Relaxed structures: PtNiSb4

One point defect at a time was put into PtNiSb4: Ni vacancy; Pt-on-Sb antisite (next to 2 Ni, 1 Pt and 1 Sb). The perfect cell has 24 atoms. Its lattice was held, and the atoms relaxed.

PtNiSb4 (P2/m), relaxed in PBEsol:
{"group": "P2/m", "cell": {"a": 5.265, "b": 3.944, "c": 6.379, "beta": 90.52}, "sites": [["Ni", "1a", 0, 0, 0], ["Pt", "1h", 0.5, 0.5, 0.5], ["Sb", "2m", 0.2059, 0, 0.3548], ["Sb", "2n", 0.2736, 0.5, 0.8717]]}

A neutral Ni vacancy in PtNiSb4 (P2/m), 24-atom cell, relaxed in r2SCAN:
{"group": "C2/m", "cell": {"a": 10.615, "b": 15.892, "c": 8.282, "beta": 129.29}, "sites": [["Ni", "2b", 0, 0.5, 0], ["Ni", "4g", 0, 0.2484, 0], ["Pt", "4h", 0, 0.1231, 0.5], ["Pt", "4h", 0, 0.3737, 0.5], ["Sb", "4i", 0.0689, 0, 0.3381], ["Sb", "4i", 0.0791, 0.5, 0.3608], ["Sb", "8j", 0.0744, 0.2493, 0.3563], ["Sb", "8j", 0.2011, 0.3745, 0.1282], ["Sb", "8j", 0.2026, 0.1238, 0.1299]]}

A neutral Ni vacancy in PtNiSb4 (P2/m), 24-atom cell, relaxed in PBEsol:
{"group": "C2/m", "cell": {"a": 10.529, "b": 15.774, "c": 8.234, "beta": 129.22}, "sites": [["Ni", "2b", 0, 0.5, 0], ["Ni", "4g", 0, 0.2477, 0], ["Pt", "4h", 0, 0.1225, 0.5], ["Pt", "4h", 0, 0.3738, 0.5], ["Sb", "4i", 0.0656, 0, 0.3312], ["Sb", "4i", 0.079, 0.5, 0.3595], ["Sb", "8j", 0.073, 0.2491, 0.3541], ["Sb", "8j", 0.2004, 0.3743, 0.1286], ["Sb", "8j", 0.201, 0.1221, 0.1304]]}

A neutral Pt-on-Sb antisite (next to 2 Ni, 1 Pt and 1 Sb) in PtNiSb4 (P2/m), 24-atom cell, relaxed in r2SCAN:
24
Lattice="-5.2595 0 -6.397 5.3556 0 -6.4221 5.3076 -7.946 -0.0126" pbc="T T T"
Sb 3.691 -5.96 -12.222
Sb 6.507 -7.916 -10.537
Sb 1.179 -3.955 -10.522
Pt 2.702 -5.96 -9.654
Pt 2.74 -1.993 -9.603
Sb 4.319 -7.887 -8.712
Sb 4.319 -4.032 -8.712
Sb 1.515 -5.96 -7.21
Pt 6.75 -5.96 -7.235
Sb 1.526 -1.957 -7.219
Ni 0.053 -3.971 -6.403
Ni 5.338 -3.951 -6.388
Ni -5.254 -0.002 -6.391
Ni 0.03 -0.022 -6.376
Sb 3.957 -5.96 -5.625
Sb -1.409 -1.999 -5.568
Sb 3.898 -1.974 -5.581
Sb 1.152 -4.003 -4.115
Sb 1.131 -0.018 -4.113
Pt 2.749 -5.96 -3.216
Pt 2.692 -1.98 -3.193
Sb 4.236 -3.968 -2.282
Sb -1.071 -0.005 -2.269
Sb 1.478 -2.016 -0.81

A neutral Pt-on-Sb antisite (next to 2 Ni, 1 Pt and 1 Sb) in PtNiSb4 (P2/m), 24-atom cell, relaxed in PBEsol:
24
Lattice="-5.2194 0 -6.3684 5.3097 0 -6.3893 5.2645 -7.8871 -0.0104" pbc="T T T"
Sb 3.623 -5.915 -12.186
Sb 6.458 -7.855 -10.5
Sb 1.17 -3.924 -10.485
Pt 2.678 -5.915 -9.608
Pt 2.719 -1.98 -9.55
Sb 4.293 -7.815 -8.65
Sb 4.293 -4.016 -8.65
Sb 1.498 -5.915 -7.179
Pt 6.634 -5.915 -7.244
Sb 1.505 -1.948 -7.185
Ni 0.053 -7.881 -6.368
Ni 0.053 -3.949 -6.368
Ni 5.291 -3.912 -6.35
Ni 0.027 -0.032 -6.34
Sb 3.94 -5.915 -5.59
Sb -1.391 -1.991 -5.533
Sb 3.873 -1.953 -5.543
Sb 1.148 -3.975 -4.111
Sb 1.125 -0.02 -4.106
Pt 2.729 -5.915 -3.196
Pt 2.674 -1.964 -3.171
Sb 4.203 -3.938 -2.251
Sb -1.062 -0.006 -2.24
Sb 1.46 -1.995 -0.806
